Relaxed surfaces of NaErO2 (R-3m)

Miller indices refer to the conventional cell with roughly a = 3.4 Å, c = 16.5 Å. A slab's termination, or an adsorbate's site, needn't be the most stable one. Unless it was free, the lattice is the bulk crystal's, which may come from another functional.

A (10-14) slab (7 Er, 7 Na and 14 O atoms), relaxed in r2SCAN:
28
Lattice="3.355 0 0 0 6.7117 0 0 0 29.7615" pbc="T T F"
Na 1.678 1.75 7.726
O 0 3.58 7.733
Er 1.678 4.976 7.85
O 0 6.531 7.896
O 1.678 5.215 9.994
Er 0 0.041 10.104
Na 0 3.356 10.151
O 1.678 1.518 10.266
O 0 0.171 12.376
Er 1.678 1.672 12.513
Na 1.678 5.039 12.498
O 0 3.181 12.631
O 1.678 1.85 14.761
Na 0 0 14.881
Er 0 3.356 14.881
O 1.678 4.862 15.001
O 0 3.531 17.13
Er 1.678 5.04 17.249
Na 1.678 1.673 17.263
O 0 6.54 17.385
O 1.678 5.194 19.496
Na 0 3.355 19.611
Er 0 6.67 19.657
O 1.678 1.497 19.767
O 0 0.181 21.866
Er 1.678 1.735 21.911
O 0 3.132 22.029
Na 1.678 4.962 22.035

A (0001) slab (6 Er, 6 Na and 12 O atoms), relaxed in r2SCAN:
24
Lattice="3.355 0 0 0 5.8111 0 0 0 31.7223" pbc="T T F"
Na 0 0.103 7.967
O 1.678 4.928 9.154
O 0 1.861 9.314
Er 0 3.84 10.279
Er 1.678 0.973 10.48
O 1.678 2.949 11.505
O 0 5.754 11.566
Na 0 1.964 13.143
Na 1.678 4.81 13.098
O 1.678 0.973 14.702
O 0 3.87 14.706
Er 0 0 15.861
Er 1.678 2.906 15.861
O 0 1.941 17.016
O 1.678 4.839 17.021
Na 1.678 1.001 18.625
Na 0 3.847 18.579
O 0 0.057 20.156
O 1.678 2.862 20.218
Er 1.678 4.838 21.242
Er 0 1.971 21.443
O 0 3.95 22.409
O 1.678 0.884 22.568
Na 0 5.708 23.755

A (10-17) slab (14 Er, 14 Na and 28 O atoms), relaxed in r2SCAN:
56
Lattice="6.7101 0 0 -1.6775 8.7179 0 0 0 28.0666" pbc="T T F"
Na 5.031 8.355 7.664
O -0.077 6.87 8.285
O 3.434 6.868 8.288
Er 1.679 5.471 8.621
Er 5.035 5.365 8.751
O 0.038 4.023 8.945
O 3.32 4.035 8.962
Na 4.988 2.343 9.512
Na 1.705 2.398 9.505
O -0.004 0.534 9.988
O 3.36 0.55 10.127
Er 0.018 7.797 10.302
Er 3.34 7.787 10.312
O 1.675 6.282 10.62
O 5.038 6.272 10.703
Na 0.032 4.531 11.335
Na 3.324 4.53 11.339
O 1.676 2.772 11.937
O 5.034 2.772 11.918
Er 0 1.292 12.188
Er 3.355 1.282 12.221
O -0.011 8.523 12.463
O 3.367 8.521 12.471
Na 1.668 6.789 13.107
Na 5.042 6.794 13.089
O 3.346 5.029 13.725
O 0.008 5.041 13.76
Er 1.677 3.54 14.048
Er 5.033 3.559 14.019
O -0.008 2.058 14.307
O 3.364 2.07 14.342
Na 1.668 0.305 14.978
Na 5.042 0.31 14.959
O 1.666 7.296 15.596
O 5.044 7.293 15.604
Er 3.355 5.817 15.846
Er 0 5.807 15.879
O 1.676 4.327 16.149
O 5.034 4.327 16.129
Na -0.032 2.568 16.732
Na 3.386 2.569 16.727
O 1.672 0.826 17.364
O 5.036 0.816 17.447
Er 1.692 8.03 17.755
Er 5.015 8.019 17.765
O 3.35 6.549 17.939
O 0.004 6.565 18.079
Na 5.005 4.701 18.561
Na 1.722 4.756 18.555
O -0.038 3.076 19.122
O 3.39 3.064 19.104
Er 1.675 1.734 19.316
Er 5.032 1.628 19.446
O 0.077 0.229 19.782
O 3.276 0.231 19.778
Na 0.001 7.461 20.403
